Relaxed structures: amorphous Sc1O0.91N0.39 on 4H-SiC

The learned potential PET-MAD made the insulator by melting and quenching. DFT then relaxed each cell, the stacks only partly.

A periodic stack with two interfaces, and hydrogen caps where the channel is cut (C120H24N21O48Sc45Si120), relaxed in r2SCAN:
378
Lattice="9.2284 5.328 0 -9.2284 5.328 0 0 0 46.0504" pbc="T T T"
Si 6.184 5.309 -0.003
Si -4.598 7.983 0.019
Si -4.608 2.687 0.326
C -3.058 1.778 0.585
C 0.013 1.792 0.593
C -1.52 4.448 0.629
C -7.692 4.458 0.595
C -4.61 4.458 0.633
C 1.564 4.462 0.624
C 4.63 4.452 0.613
C -6.135 7.105 0.621
C -3.059 7.101 0.605
C 0.013 7.114 0.611
C 3.071 7.115 0.582
C -1.523 9.774 0.623
Si -3.066 1.774 2.541
Si 0.009 1.78 2.488
Si 3.074 1.774 2.498
Si -7.698 4.448 2.484
Si -4.616 4.45 2.542
Si -1.527 4.443 2.503
Si 1.543 4.439 2.501
Si 4.615 4.435 2.508
Si -3.069 7.102 2.502
Si -0.001 7.108 2.498
Si 3.066 7.104 2.536
Si -1.532 9.764 2.505
C -1.538 0.888 3.142
C 1.538 0.888 3.142
C -6.152 3.552 3.142
C -3.076 3.552 3.142
C 0 3.552 3.142
C 3.076 3.552 3.142
C 6.152 3.552 3.142
C -4.614 6.216 3.142
C -1.538 6.216 3.142
C 1.538 6.216 3.142
C 4.614 6.216 3.142
C 0 8.88 3.142
Si -1.538 0.888 5.036
Si 1.538 0.888 5.036
Si -6.152 3.552 5.036
Si -3.076 3.552 5.036
Si 0 3.552 5.036
Si 3.076 3.552 5.036
Si 6.152 3.552 5.036
Si -4.614 6.216 5.036
Si -1.538 6.216 5.036
Si 1.538 6.216 5.036
Si 4.614 6.216 5.036
Si 0 8.88 5.036
C -3.076 1.776 5.666
C 0 1.776 5.666
C 3.076 1.776 5.666
C -7.69 4.44 5.666
C -4.614 4.44 5.666
C -1.538 4.44 5.666
C 1.538 4.44 5.666
C 4.614 4.44 5.666
C 7.69 4.44 5.666
C -3.076 7.104 5.666
C 0 7.104 5.666
C 3.076 7.104 5.666
Si -3.076 1.776 7.554
Si 0 1.776 7.554
Si 3.076 1.776 7.554
Si -7.69 4.44 7.554
Si -4.614 4.44 7.554
Si -1.538 4.44 7.554
Si 1.538 4.44 7.554
Si 4.614 4.44 7.554
Si 7.69 4.44 7.554
Si -3.076 7.104 7.554
Si 0 7.104 7.554
Si 3.076 7.104 7.554
C 0 0 8.178
C -4.614 2.664 8.178
C -1.538 2.664 8.178
C 1.538 2.664 8.178
C 4.614 2.664 8.178
C -6.152 5.328 8.178
C -3.076 5.328 8.178
C 0 5.328 8.178
C 3.076 5.328 8.178
C 6.152 5.328 8.178
C -1.538 7.992 8.178
C 1.538 7.992 8.178
Si 0 0 10.071
Si -4.614 2.664 10.071
Si -1.538 2.664 10.071
Si 1.538 2.664 10.071
Si 4.614 2.664 10.071
Si -6.152 5.328 10.071
Si -3.076 5.328 10.071
Si 0 5.328 10.071
Si 3.076 5.328 10.071
Si 6.152 5.328 10.071
Si -1.538 7.992 10.071
Si 1.538 7.992 10.071
C -3.076 1.776 10.702
C 0 1.776 10.702
C 3.076 1.776 10.702
C -7.69 4.44 10.702
C -4.614 4.44 10.702
C -1.538 4.44 10.702
C 1.538 4.44 10.702
C 4.614 4.44 10.702
C 7.69 4.44 10.702
C -3.076 7.104 10.702
C 0 7.104 10.702
C 3.076 7.104 10.702
H -3.076 1.776 11.772
H 0 1.776 11.772
H 3.076 1.776 11.772
H -7.69 4.44 11.772
H -4.614 4.44 11.772
H -1.538 4.44 11.772
H 1.538 4.44 11.772
H 4.614 4.44 11.772
H 7.69 4.44 11.772
H -3.076 7.104 11.772
H 0 7.104 11.772
H 3.076 7.104 11.772
H -3.076 1.776 15.632
H 0 1.776 15.632
H 3.076 1.776 15.632
H -7.69 4.44 15.632
H -4.614 4.44 15.632
H -1.538 4.44 15.632
H 1.538 4.44 15.632
H 4.614 4.44 15.632
H 7.69 4.44 15.632
H -3.076 7.104 15.632
H 0 7.104 15.632
H 3.076 7.104 15.632
C -3.076 1.776 16.702
C 0 1.776 16.702
C 3.076 1.776 16.702
C -7.69 4.44 16.702
C -4.614 4.44 16.702
C -1.538 4.44 16.702
C 1.538 4.44 16.702
C 4.614 4.44 16.702
C 7.69 4.44 16.702
C -3.076 7.104 16.702
C 0 7.104 16.702
C 3.076 7.104 16.702
Si 0 0 17.333
Si -4.614 2.664 17.333
Si -1.538 2.664 17.333
Si 1.538 2.664 17.333
Si 4.614 2.664 17.333
Si -6.152 5.328 17.333
Si -3.076 5.328 17.333
Si 0 5.328 17.333
Si 3.076 5.328 17.333
Si 6.152 5.328 17.333
Si -1.538 7.992 17.333
Si 1.538 7.992 17.333
C 0 0 19.227
C -4.614 2.664 19.227
C -1.538 2.664 19.227
C 1.538 2.664 19.227
C 4.614 2.664 19.227
C -6.152 5.328 19.227
C -3.076 5.328 19.227
C 0 5.328 19.227
C 3.076 5.328 19.227
C 6.152 5.328 19.227
C -1.538 7.992 19.227
C 1.538 7.992 19.227
Si -3.076 1.776 19.85
Si 0 1.776 19.85
Si 3.076 1.776 19.85
Si -7.69 4.44 19.85
Si -4.614 4.44 19.85
Si -1.538 4.44 19.85
Si 1.538 4.44 19.85
Si 4.614 4.44 19.85
Si 7.69 4.44 19.85
Si -3.076 7.104 19.85
Si 0 7.104 19.85
Si 3.076 7.104 19.85
C -3.076 1.776 21.738
C 0 1.776 21.738
C 3.076 1.776 21.738
C -7.69 4.44 21.738
C -4.614 4.44 21.738
C -1.538 4.44 21.738
C 1.538 4.44 21.738
C 4.614 4.44 21.738
C 7.69 4.44 21.738
C -3.076 7.104 21.738
C 0 7.104 21.738
C 3.076 7.104 21.738
Si -1.538 0.888 22.369
Si 1.538 0.888 22.369
Si -6.152 3.552 22.369
Si -3.076 3.552 22.369
Si 0 3.552 22.369
Si 3.076 3.552 22.369
Si 6.152 3.552 22.369
Si -4.614 6.216 22.369
Si -1.538 6.216 22.369
Si 1.538 6.216 22.369
Si 4.614 6.216 22.369
Si 0 8.88 22.369
C -1.538 0.888 24.262
C 1.538 0.888 24.262
C -6.152 3.552 24.262
C -3.076 3.552 24.262
C 0 3.552 24.262
C 3.076 3.552 24.262
C 6.152 3.552 24.262
C -4.614 6.216 24.262
C -1.538 6.216 24.262
C 1.538 6.216 24.262
C 4.614 6.216 24.262
C 0 8.88 24.262
Si 0 1.777 24.888
Si -4.616 4.436 24.9
Si -1.539 4.443 24.892
Si 1.536 4.437 24.902
Si 4.614 4.436 24.9
Si -6.154 7.1 24.905
Si -3.077 7.101 24.899
Si -0.003 7.101 24.903
Si 3.075 7.101 24.894
Si 6.148 7.097 24.898
Si -1.542 9.76 24.899
Si 1.537 9.762 24.887
C -0.008 1.776 26.786
C -4.631 4.418 26.796
C -1.546 4.434 26.785
C 1.527 4.426 26.807
C 4.603 4.421 26.788
C -6.164 7.082 26.814
C -3.093 7.088 26.776
C -0.012 7.085 26.788
C 3.07 7.087 26.785
C 6.136 7.083 26.795
C -1.543 9.744 26.783
C 1.524 9.752 26.777
Si -0.016 10.644 27.345
Si -1.565 2.659 27.358
Si -6.179 5.293 27.414
Si -3.089 5.316 27.433
Si -0.015 5.316 27.419
Si 3.071 5.306 27.396
Si -4.621 7.978 27.403
Si 1.527 7.971 27.423
Si 4.599 7.969 27.41
Si 1.541 2.657 27.452
Si 6.154 5.29 27.468
Si -1.562 7.958 27.453
O 0.004 0.036 29.016
O -1.578 2.661 29.029
O 1.48 2.629 29.092
O -6.169 5.221 29.081
O -0.012 5.354 29.091
O 3.042 5.367 29.058
O -4.596 7.921 29.064
O 4.596 7.926 29.101
N 1.544 7.984 29.149
N 6.088 5.207 29.162
N -3.094 5.277 29.152
N -1.589 7.922 29.171
Sc -0.041 1.813 29.972
Sc -4.658 6.161 30.095
Sc -0.091 8.964 30.088
Sc 4.646 6.072 30.177
Sc 1.53 6.229 30.169
Sc -3.004 3.476 30.294
Sc -3.124 8.827 30.276
Sc -1.521 6.077 30.372
Sc 2.902 8.913 30.467
O -4.716 4.463 31.303
O 0.052 7.017 31.377
O 3.067 6.994 31.381
O -3.515 7.036 31.611
O 5.835 7.162 31.57
O -1.445 9.303 31.615
O 1.359 9.575 31.745
N -1.876 4.482 31.755
N -0.393 1.598 32.022
O 5.199 4.597 31.958
Sc 7.041 5.709 32.39
Sc -0.193 8.292 32.906
Sc -3.6 4.838 32.96
Sc -8.09 5.921 32.999
Sc 4.362 6.933 32.987
Sc -0.926 3.308 33.166
Sc -3.744 8.15 33.364
O -6.501 6.875 33.797
O -4.786 3.328 33.962
O 3.236 5.61 34.148
O -1.918 8.155 34.104
O -0.047 10.148 34.169
N 6.249 6.306 34.348
O -3.714 6.288 34.414
O -2.253 4.185 34.487
O 0.247 6.933 34.512
Sc 2.265 3.693 34.733
N 0.324 2.749 34.874
Sc -1.747 6.208 35.154
N 4.254 3.265 35.275
Sc -1.066 1.064 35.371
Sc -5.438 6.586 35.448
Sc 2.074 6.718 35.44
Sc 4.833 5.243 35.493
Sc -3.607 2.983 35.609
Sc -0.4 8.822 35.769
O 4.145 6.914 36.43
N 1.683 4.927 36.458
O -1.873 2.35 36.759
O -1.501 7.479 36.76
N 1.392 8.283 36.771
Sc -0.066 3.582 36.854
O -1.337 5.089 36.99
N 8.28 5.071 36.975
O -4.409 4.246 37.138
O -6.685 6.238 37.084
Sc 0.281 6.484 37.75
Sc -8.238 5.101 37.919
Sc 3.177 8.221 37.888
Sc -2.864 4.596 38.353
Sc 2.452 4.631 38.416
Sc -1.908 1.165 38.478
Sc -2.202 8.038 38.541
Sc -5.646 6.116 38.818
O 2.32 6.63 38.919
N 0.583 4.231 38.956
O 0 1.21 39.133
O 5.854 4.343 39.063
O -2.661 2.886 39.247
N -3.659 6.632 39.175
N -6.837 4.298 39.278
N -0.43 7.29 39.43
O 3.015 2.74 39.451
Sc 1.019 2.51 40.303
Sc 1.243 7.985 40.333
Sc 4.883 3.239 40.402
Sc -0.243 5.352 40.638
O 1.265 6.266 41.706
N 0.043 3.564 41.877
O 6.065 4.025 41.933
O 1.583 1.069 42.046
O 0.152 8.865 42.03
O 3.371 3.593 42.053
O -1.452 6.054 42.054
Sc 1.629 4.563 43.041
Sc -1.545 9.6 43.131
Sc -7.687 4.551 43.246
Sc -0.025 7.073 43.164
Sc 0.1 1.952 43.282
Sc -1.619 4.538 43.3
Sc -6.095 7.078 43.276
Sc 4.696 4.413 43.354
N 9.148 5.356 44.232
N 1.642 2.769 44.297
N -6.124 5.328 44.277
N 0.05 5.33 44.298
O -1.514 2.7 44.378
O 4.626 2.723 44.419
O -3.078 5.202 44.428
O 6.234 5.258 44.4
O 3.149 5.356 44.367
O -1.476 8.05 44.383
O 1.482 8.052 44.361
Si -0.005 0.02 45.96
Si -1.508 2.696 46.023
Si 1.574 2.694 46.007
Si -6.152 5.335 45.956
Si -3.056 5.319 46.022
Si 0.026 5.334 46.002
Si 3.089 5.326 46.021
Si -1.523 7.997 46.042
Si 1.52 8.031 46.001

A periodic stack with two interfaces, and hydrogen caps where the channel is cut (C120H24N21O48Sc45Si120), relaxed in r2SCAN:
378
Lattice="9.2284 5.328 0 -9.2284 5.328 0 0 0 46.794" pbc="T T T"
Si -3.041 5.293 0.445
C 0.015 1.773 0.588
C -1.514 4.385 0.633
C 1.541 4.437 0.601
C 4.609 4.391 0.578
C -6.154 7.085 0.62
C -3.042 7.093 0.619
C -0.003 7.063 0.611
C 3.113 7.123 0.619
C 6.148 7.084 0.591
C 1.518 9.748 0.625
C -1.551 9.752 0.576
C -4.631 4.47 0.652
Si 0.004 1.771 2.482
Si 3.065 1.778 2.499
Si 1.539 4.441 2.483
Si 4.61 4.431 2.482
Si 0.007 7.098 2.495
Si 3.086 7.104 2.495
Si 6.15 7.089 2.487
Si -1.535 9.768 2.478
Si 1.53 9.769 2.496
Si -4.628 4.442 2.566
Si -1.522 4.423 2.558
Si -3.071 7.113 2.563
C -1.538 0.888 3.142
C 1.538 0.888 3.142
C -6.152 3.552 3.142
C -3.076 3.552 3.142
C 0 3.552 3.142
C 3.076 3.552 3.142
C 6.152 3.552 3.142
C -4.614 6.216 3.142
C -1.538 6.216 3.142
C 1.538 6.216 3.142
C 4.614 6.216 3.142
C 0 8.88 3.142
Si -1.538 0.888 5.036
Si 1.538 0.888 5.036
Si -6.152 3.552 5.036
Si -3.076 3.552 5.036
Si 0 3.552 5.036
Si 3.076 3.552 5.036
Si 6.152 3.552 5.036
Si -4.614 6.216 5.036
Si -1.538 6.216 5.036
Si 1.538 6.216 5.036
Si 4.614 6.216 5.036
Si 0 8.88 5.036
C -3.076 1.776 5.666
C 0 1.776 5.666
C 3.076 1.776 5.666
C -7.69 4.44 5.666
C -4.614 4.44 5.666
C -1.538 4.44 5.666
C 1.538 4.44 5.666
C 4.614 4.44 5.666
C 7.69 4.44 5.666
C -3.076 7.104 5.666
C 0 7.104 5.666
C 3.076 7.104 5.666
Si -3.076 1.776 7.554
Si 0 1.776 7.554
Si 3.076 1.776 7.554
Si -7.69 4.44 7.554
Si -4.614 4.44 7.554
Si -1.538 4.44 7.554
Si 1.538 4.44 7.554
Si 4.614 4.44 7.554
Si 7.69 4.44 7.554
Si -3.076 7.104 7.554
Si 0 7.104 7.554
Si 3.076 7.104 7.554
C 0 0 8.178
C -4.614 2.664 8.178
C -1.538 2.664 8.178
C 1.538 2.664 8.178
C 4.614 2.664 8.178
C -6.152 5.328 8.178
C -3.076 5.328 8.178
C 0 5.328 8.178
C 3.076 5.328 8.178
C 6.152 5.328 8.178
C -1.538 7.992 8.178
C 1.538 7.992 8.178
Si 0 0 10.071
Si -4.614 2.664 10.071
Si -1.538 2.664 10.071
Si 1.538 2.664 10.071
Si 4.614 2.664 10.071
Si -6.152 5.328 10.071
Si -3.076 5.328 10.071
Si 0 5.328 10.071
Si 3.076 5.328 10.071
Si 6.152 5.328 10.071
Si -1.538 7.992 10.071
Si 1.538 7.992 10.071
C -3.076 1.776 10.702
C 0 1.776 10.702
C 3.076 1.776 10.702
C -7.69 4.44 10.702
C -4.614 4.44 10.702
C -1.538 4.44 10.702
C 1.538 4.44 10.702
C 4.614 4.44 10.702
C 7.69 4.44 10.702
C -3.076 7.104 10.702
C 0 7.104 10.702
C 3.076 7.104 10.702
H -3.076 1.776 11.772
H 0 1.776 11.772
H 3.076 1.776 11.772
H -7.69 4.44 11.772
H -4.614 4.44 11.772
H -1.538 4.44 11.772
H 1.538 4.44 11.772
H 4.614 4.44 11.772
H 7.69 4.44 11.772
H -3.076 7.104 11.772
H 0 7.104 11.772
H 3.076 7.104 11.772
H -3.076 1.776 15.632
H 0 1.776 15.632
H 3.076 1.776 15.632
H -7.69 4.44 15.632
H -4.614 4.44 15.632
H -1.538 4.44 15.632
H 1.538 4.44 15.632
H 4.614 4.44 15.632
H 7.69 4.44 15.632
H -3.076 7.104 15.632
H 0 7.104 15.632
H 3.076 7.104 15.632
C -3.076 1.776 16.702
C 0 1.776 16.702
C 3.076 1.776 16.702
C -7.69 4.44 16.702
C -4.614 4.44 16.702
C -1.538 4.44 16.702
C 1.538 4.44 16.702
C 4.614 4.44 16.702
C 7.69 4.44 16.702
C -3.076 7.104 16.702
C 0 7.104 16.702
C 3.076 7.104 16.702
Si 0 0 17.333
Si -4.614 2.664 17.333
Si -1.538 2.664 17.333
Si 1.538 2.664 17.333
Si 4.614 2.664 17.333
Si -6.152 5.328 17.333
Si -3.076 5.328 17.333
Si 0 5.328 17.333
Si 3.076 5.328 17.333
Si 6.152 5.328 17.333
Si -1.538 7.992 17.333
Si 1.538 7.992 17.333
C 0 0 19.227
C -4.614 2.664 19.227
C -1.538 2.664 19.227
C 1.538 2.664 19.227
C 4.614 2.664 19.227
C -6.152 5.328 19.227
C -3.076 5.328 19.227
C 0 5.328 19.227
C 3.076 5.328 19.227
C 6.152 5.328 19.227
C -1.538 7.992 19.227
C 1.538 7.992 19.227
Si -3.076 1.776 19.85
Si 0 1.776 19.85
Si 3.076 1.776 19.85
Si -7.69 4.44 19.85
Si -4.614 4.44 19.85
Si -1.538 4.44 19.85
Si 1.538 4.44 19.85
Si 4.614 4.44 19.85
Si 7.69 4.44 19.85
Si -3.076 7.104 19.85
Si 0 7.104 19.85
Si 3.076 7.104 19.85
C -3.076 1.776 21.738
C 0 1.776 21.738
C 3.076 1.776 21.738
C -7.69 4.44 21.738
C -4.614 4.44 21.738
C -1.538 4.44 21.738
C 1.538 4.44 21.738
C 4.614 4.44 21.738
C 7.69 4.44 21.738
C -3.076 7.104 21.738
C 0 7.104 21.738
C 3.076 7.104 21.738
Si -1.538 0.888 22.369
Si 1.538 0.888 22.369
Si -6.152 3.552 22.369
Si -3.076 3.552 22.369
Si 0 3.552 22.369
Si 3.076 3.552 22.369
Si 6.152 3.552 22.369
Si -4.614 6.216 22.369
Si -1.538 6.216 22.369
Si 1.538 6.216 22.369
Si 4.614 6.216 22.369
Si 0 8.88 22.369
C -1.538 0.888 24.262
C 1.538 0.888 24.262
C -6.152 3.552 24.262
C -3.076 3.552 24.262
C 0 3.552 24.262
C 3.076 3.552 24.262
C 6.152 3.552 24.262
C -4.614 6.216 24.262
C -1.538 6.216 24.262
C 1.538 6.216 24.262
C 4.614 6.216 24.262
C 0 8.88 24.262
Si 0 1.776 24.909
Si 3.072 1.777 24.905
Si -7.69 4.442 24.895
Si -4.612 4.444 24.893
Si -1.539 4.442 24.889
Si 1.534 4.437 24.905
Si 4.615 4.44 24.895
Si 7.694 4.443 24.908
Si -3.075 7.11 24.892
Si 0.001 7.103 24.898
Si 3.072 7.101 24.886
Si 6.15 7.104 24.888
C -3.094 1.793 26.761
C -0.004 1.786 26.806
C 3.068 1.781 26.823
C -7.687 4.448 26.792
C 1.528 4.444 26.799
C 4.613 4.448 26.775
C -4.614 4.459 26.807
C -1.543 4.459 26.766
C 7.703 4.454 26.803
C -3.078 7.124 26.785
C 0.004 7.106 26.799
C 3.062 7.11 26.774
Si 0.006 0.021 27.433
Si -1.561 2.681 27.418
Si 4.611 2.685 27.387
Si -6.16 5.33 27.416
Si -3.059 5.349 27.391
Si -0.008 5.328 27.412
Si 3.074 5.336 27.408
Si 6.152 5.352 27.436
Si -1.529 8.004 27.435
Si 1.536 7.993 27.399
Si 4.595 7.993 27.36
Si 1.521 2.678 27.481
O 3.064 5.305 29.028
O 4.501 8.012 29.023
N -1.626 2.744 29.105
O 4.604 2.682 29.085
O -9.059 5.297 29.102
O -6.142 5.295 29.123
O -0.122 5.282 29.077
N 6.14 5.393 29.125
O -3.046 5.481 29.061
O 1.545 8.078 29.069
N 1.53 2.679 29.224
N -1.494 7.969 29.164
Sc -3.136 1.864 30.025
Sc 6.17 3.73 30.138
Sc -0.184 3.458 30.167
Sc 3.022 3.794 30.213
Sc 0.01 8.91 30.186
Sc -4.569 6.097 30.277
Sc -1.519 6.199 30.259
Sc 3.089 8.671 30.305
Sc 1.504 0.982 30.46
O -4.686 4.413 31.361
O -6.011 7.111 31.397
O 1.523 9.706 31.395
O -3.097 7.116 31.484
O 4.722 4.185 31.585
O -1.591 9.603 31.572
O 0.011 1.883 31.651
O -0.963 4.711 31.7
O 2.136 4.801 31.823
O -0.093 7.338 31.877
O 3.158 7.501 32.078
N -2.928 1.981 32.171
Sc 7.906 6.021 32.514
Sc 3.827 5.568 32.695
Sc 0.633 5.566 32.764
Sc -4.73 7.876 32.777
Sc -4.514 3.258 32.917
Sc -1.608 8.169 32.951
Sc -1.46 3.367 33.171
Sc 1.515 8.65 33.151
O 3.793 3.948 34.049
O -6.118 3.996 34.161
O 0.021 4.264 34.15
O 1.31 6.886 34.335
N -3.171 7.739 34.33
N -0.31 9.347 34.298
O -1.291 1.604 34.371
O -3.048 3.997 34.416
O 4.607 6.424 34.53
Sc 5.309 4.176 35.287
Sc -3.004 5.953 35.379
Sc -3.213 2.119 35.583
Sc -0.483 0.32 35.68
Sc 2.785 6.65 35.772
Sc -0.039 7.867 35.901
Sc -6.138 4.433 36.065
Sc 0.126 4.466 36.106
O -1.155 6.139 36.12
O 6.629 5.636 36.314
O -4.68 5.845 36.481
N 2.008 5.022 36.708
O 4.43 8.007 36.695
O -0.535 2.751 36.927
N -7.673 5.849 36.866
N 1.801 8.22 36.916
Sc 3.509 2.101 37.238
O 5.002 3.551 37.179
O -0.848 9.255 37.313
Sc 6.589 4.639 38.059
Sc 0.697 1.883 38.239
Sc 0.946 9.635 38.239
Sc 3.488 7.882 38.606
Sc 2.487 4.69 38.673
N 2.542 2.572 38.914
O 0.219 0.426 39.536
O 6.684 5.728 39.648
N 3.596 6.145 39.599
O -4.299 3.257 39.83
O 2.12 8.918 39.809
O 1.237 4.71 40.239
Sc 5.289 6.795 40.683
Sc 1.87 2.987 41.084
Sc -0.93 0.872 41.253
Sc -5.343 4.106 41.328
Sc 0.824 8.893 41.437
Sc 2.407 5.919 41.458
O -2.57 1.529 42.206
O 0.858 7.107 42.234
O 3.846 7.573 42.2
O -0.823 9.73 42.161
N 0.474 2.035 42.292
N 2.97 4.151 42.289
O -7.072 4.51 42.479
O -4.335 5.142 42.639
Sc -7.777 6.056 43.873
Sc 0.019 3.343 43.996
Sc 3.006 8.564 44.024
Sc 0.104 6.917 44.139
Sc 6.027 7.142 44.09
Sc -1.541 9.753 44.123
Sc 3.408 3.741 44.196
Sc -4.3 5.529 44.491
N 1.663 2.647 44.974
N -6.183 5.247 45.03
N -0.157 5.152 44.995
N 6.082 5.323 44.965
N 9.201 5.341 45.007
O -1.558 2.636 45.101
N -4.445 3.094 45.068
O -4.519 7.651 45.126
O -1.491 7.936 45.091
N 1.52 7.875 45.091
O 3.103 5.372 45.162
Si -4.584 2.713 46.739
Si 1.566 2.663 46.707
Si 0.007 5.284 46.695
Si 6.119 5.3 46.68
Si 0.001 10.648 46.709
Si -1.537 2.607 46.768
Si -6.222 5.323 46.753
Si 3.075 5.351 46.779
Si -4.613 7.918 46.774
Si -1.493 7.976 46.77
Si 1.544 7.966 46.771
